Relaxed structures: GaAs0.8125P0.1875/In0.25Al0.75As on GaAs(001)

Each layer is strained to the substrate's lattice, and an alloy is one quasirandom cell.

A superlattice of the two layers (Al17As44Ga24In7P4), relaxed in r2SCAN:
96
Lattice="7.9917 0 0 0 7.9917 0 0 0 34.3612" pbc="T T T"
Ga 4.024 0.005 0.696
Ga 4.025 3.993 0.74
Ga 7.959 4.005 0.712
Ga 7.961 7.983 0.7
As 1.993 4.003 2.095
As 2 7.985 2.078
As 5.989 7.985 2.143
As 5.996 4.003 2.163
Ga 1.992 1.995 3.488
Ga 5.999 1.994 3.535
Ga 2.035 5.997 3.524
Ga 5.953 5.998 3.566
As 0.011 1.996 4.927
As 3.984 1.997 4.9
As 0.008 5.997 4.921
P 3.985 5.996 4.897
Ga 0.005 4 6.33
Ga 3.991 4.042 6.258
Ga 3.99 7.946 6.258
Ga 0.005 7.989 6.331
As 2.023 4.003 7.706
As 5.969 4.003 7.699
As 2.022 7.985 7.702
As 5.97 7.985 7.695
Ga 2.053 1.995 9.103
Ga 5.94 1.995 9.104
Ga 2.047 5.997 9.112
Ga 5.947 5.997 9.113
As 0.005 1.996 10.473
P 3.993 1.989 10.46
As 0.004 5.997 10.471
P 3.993 6.003 10.46
Ga 3.992 0 11.793
Ga 3.991 3.996 11.752
Ga 0.008 4.004 11.876
Ga 0.008 7.985 11.884
As 2.048 4.003 13.23
As 5.948 4.004 13.197
As 5.966 7.984 13.235
As 2.029 7.984 13.267
Ga 2.04 2.012 14.647
Ga 5.96 2.014 14.599
Ga 5.924 5.978 14.635
Ga 2.077 5.978 14.683
As 7.971 2.094 15.963
As 7.971 5.9 15.967
As 4.027 1.998 16.087
P 4.029 5.991 16.078
In 7.941 0.001 17.476
Al 4.036 4.04 17.454
Al 7.948 3.997 17.47
Al 4.043 7.946 17.451
As 1.998 4.005 18.778
As 2.102 7.983 18.87
As 5.987 3.994 18.965
As 5.884 0.002 19.057
In 2.02 2.022 20.441
Al 5.971 2.016 20.447
Al 5.982 5.976 20.422
In 2.007 5.97 20.458
As 7.875 5.992 21.945
As 4.093 2.007 21.995
As 7.896 1.999 21.957
As 4.113 5.982 21.963
Al 4.036 4.01 23.37
Al 7.943 4.006 23.363
Al 4.04 7.975 23.37
Al 7.947 7.981 23.363
As 2.003 4.091 24.699
As 1.998 7.896 24.717
As 5.994 0.001 24.846
As 5.98 3.994 24.828
Al 5.976 2.009 26.243
Al 2.018 5.981 26.236
Al 5.98 5.982 26.241
In 2.021 2.007 26.25
As 7.984 5.897 27.612
As 7.88 2.092 27.71
As 4.013 5.995 27.7
As 4.114 1.994 27.797
Al 4.046 4.015 29.164
Al 7.936 4.02 29.163
Al 4.054 7.97 29.172
In 7.929 7.964 29.176
As 1.993 3.998 30.461
As 2.096 0 30.565
As 5.992 4.017 30.684
As 5.888 7.977 30.788
In 2.005 2.029 32.139
Al 5.979 2.024 32.146
In 2.014 5.965 32.14
Al 5.974 5.973 32.173
As 4.088 2.022 33.675
As 7.894 2.004 33.659
As 4.083 5.972 33.691
As 7.902 5.989 33.651
